Relaxed surfaces of RhPtBi2 (P-3m1)

Miller indices refer to the conventional cell with roughly a = 4.2 Å, c = 5.5 Å. A slab's termination, or an adsorbate's site, needn't be the most stable one. Unless it was free, the lattice is the bulk crystal's, which may come from another functional.

A (10-10) slab (6 Bi, 3 Pt and 3 Rh atoms), relaxed in RPBE:
12
Lattice="4.3368 0 0 0 5.6893 0 0 0 24.4755" pbc="T T F"
Bi 0 4.212 7.408
Pt 2.168 2.773 8.618
Rh 2.168 5.603 8.604
Bi 0 1.327 9.688
Bi 2.168 4.323 11.028
Rh 0 0 12.238
Pt 0 2.845 12.238
Bi 2.168 1.366 13.447
Bi 0 4.362 14.787
Rh 2.168 0.086 15.871
Pt 2.168 2.917 15.858
Bi 0 1.477 17.067

A (10-10) slab with H added as an adsorbate (12 Bi, 1 H, 6 Pt and 6 Rh atoms), relaxed in RPBE with the first 14 atoms held:
25
Lattice="4.3368 5.6893 0 -4.3368 5.6893 0 0 0 24.4755" pbc="T T F"
Bi 0 4.212 6.158
Bi 0 9.902 6.158
Rh -2.168 5.603 7.354
Rh 2.168 5.603 7.354
Pt -2.168 8.462 7.368
Pt 2.168 8.462 7.368
Bi 0 1.327 8.438
Bi 0 7.016 8.438
Bi -2.168 4.323 9.778
Bi 2.168 4.323 9.778
Rh 0 0 10.988
Pt 0 2.845 10.988
Rh 0 5.689 10.988
Pt 0 8.534 10.988
Bi -2.168 7.043 12.206
Bi 2.168 7.075 12.22
Bi 0.026 4.339 13.515
Bi -0.026 10.028 13.515
Pt 2.168 2.86 14.632
Rh 2.168 5.777 14.638
Rh -2.168 5.728 14.738
Pt -2.169 2.893 14.766
H -2.169 4.301 15.784
Bi 0.013 1.411 15.876
Bi -0.013 7.1 15.876

A (10-10) slab with S added as an adsorbate (12 Bi, 6 Pt, 6 Rh and 1 S atoms), relaxed in RPBE with the first 14 atoms held:
25
Lattice="4.3368 5.6893 0 -4.3368 5.6893 0 0 0 24.4755" pbc="T T F"
Bi 0 4.212 6.158
Bi 0 9.902 6.158
Rh -2.168 5.603 7.354
Rh 2.168 5.603 7.354
Pt -2.168 8.462 7.368
Pt 2.168 8.462 7.368
Bi 0 1.327 8.438
Bi 0 7.016 8.438
Bi -2.168 4.323 9.778
Bi 2.168 4.323 9.778
Rh 0 0 10.988
Pt 0 2.845 10.988
Rh 0 5.689 10.988
Pt 0 8.534 10.988
Bi -2.168 7.057 12.246
Bi 2.168 7.051 12.255
Bi 0.043 4.333 13.501
Bi -0.045 10.022 13.501
Pt 2.167 2.869 14.733
Rh 2.167 5.733 14.718
Pt 2.168 8.532 14.665
Rh -2.168 5.722 14.751
Bi 0.008 1.401 15.955
Bi -0.01 7.096 15.955
S -2.169 4.276 16.531

A (10-10) slab with S added as an adsorbate (12 Bi, 6 Pt, 6 Rh and 1 S atoms), relaxed in RPBE with the first 14 atoms held:
25
Lattice="4.3368 5.6893 0 -4.3368 5.6893 0 0 0 24.4755" pbc="T T F"
Bi 0 4.212 6.158
Bi 0 9.902 6.158
Rh -2.168 5.603 7.354
Rh 2.168 5.603 7.354
Pt -2.168 8.462 7.368
Pt 2.168 8.462 7.368
Bi 0 1.327 8.438
Bi 0 7.016 8.438
Bi -2.168 4.323 9.778
Bi 2.168 4.323 9.778
Rh 0 0 10.988
Pt 0 2.845 10.988
Rh 0 5.689 10.988
Pt 0 8.534 10.988
Bi -2.156 7.081 12.283
Bi 2.156 7.081 12.283
Bi 0 4.305 13.418
Bi 0 10.26 13.562
Pt -2.149 2.986 14.719
Pt 2.149 2.986 14.719
Rh -1.984 5.855 14.867
Rh 1.984 5.855 14.867
Bi 0 1.434 15.826
S 0 5.725 16.197
Bi 0 8.294 16.367
